Relaxed structures: LuAlO3

In LuAlO3, every Al atom was replaced by Ga or In. Each began in the structure of LuAlO3, and the atoms and the lattice relaxed within its symmetry.

LuAlO3 (Imma), relaxed in HSE06 (VASP):
{"group": "Imma", "cell": {"a": 5.172, "b": 7.419, "c": 5.19}, "sites": [["Al", "4a", 0, 0, 0], ["Lu", "4e", 0, 0.25, 0.519], ["O", "4e", 0, 0.25, 0.0977], ["O", "8g", 0.25, 0.0543, 0.75]]}

LuGaO3 (Imma), unstable to distortion according to a learned potential, relaxed in HSE06 (VASP):
{"group": "Imma", "cell": {"a": 5.326, "b": 7.762, "c": 5.29}, "sites": [["Ga", "4a", 0, 0, 0], ["Lu", "4e", 0, 0.25, 0.4717], ["O", "4e", 0, 0.25, 0.8823], ["O", "8g", 0.25, 0.0676, 0.25]]}

LuInO3 (Imma), unstable to distortion according to a learned potential, relaxed in HSE06 (VASP) (doubtful: two programs disagree under PBEsol):
{"group": "Imma", "cell": {"a": 5.717, "b": 8.462, "c": 5.451}, "sites": [["In", "4a", 0, 0, 0], ["Lu", "4e", 0, 0.25, 0.4527], ["O", "4e", 0, 0.25, 0.8443], ["O", "8g", 0.25, 0.0891, 0.25]]}

LuInO3 (Imma), unstable to distortion according to a learned potential, relaxed in PBEsol (VASP) (doubtful: two programs disagree under PBEsol):
{"group": "Imma", "cell": {"a": 5.694, "b": 8.464, "c": 5.437}, "sites": [["In", "4a", 0, 0, 0], ["Lu", "4e", 0, 0.25, 0.4522], ["O", "4e", 0, 0.25, 0.843], ["O", "8g", 0.25, 0.091, 0.25]]}

LuInO3 (Imma), unstable to distortion according to a learned potential, relaxed in r2SCAN (VASP) (doubtful: two programs disagree under PBEsol):
{"group": "Imma", "cell": {"a": 5.71, "b": 8.457, "c": 5.461}, "sites": [["In", "4a", 0, 0, 0], ["Lu", "4e", 0, 0.25, 0.4531], ["O", "4e", 0, 0.25, 0.8441], ["O", "8g", 0.25, 0.0896, 0.25]]}

LuGaO3 (Imma), held on the lattice of LuAlO3, relaxed in HSE06 (VASP):
{"group": "Imma", "cell": {"a": 5.173, "b": 7.42, "c": 5.19}, "sites": [["Ga", "4a", 0, 0, 0], ["Lu", "4e", 0, 0.25, 0.5224], ["O", "4e", 0, 0.25, 0.1127], ["O", "8g", 0.25, 0.064, 0.75]]}

LuGaO3 (Imma), held on the lattice of LuAlO3, relaxed in PBEsol (VASP):
{"group": "Imma", "cell": {"a": 5.166, "b": 7.414, "c": 5.185}, "sites": [["Ga", "4a", 0, 0, 0], ["Lu", "4e", 0, 0.25, 0.5234], ["O", "4e", 0, 0.25, 0.1151], ["O", "8g", 0.25, 0.0657, 0.75]]}

LuGaO3 (Imma), held on the lattice of LuAlO3, relaxed in r2SCAN (VASP):
{"group": "Imma", "cell": {"a": 5.167, "b": 7.409, "c": 5.19}, "sites": [["Ga", "4a", 0, 0, 0], ["Lu", "4e", 0, 0.25, 0.5223], ["O", "4e", 0, 0.25, 0.113], ["O", "8g", 0.25, 0.0642, 0.75]]}
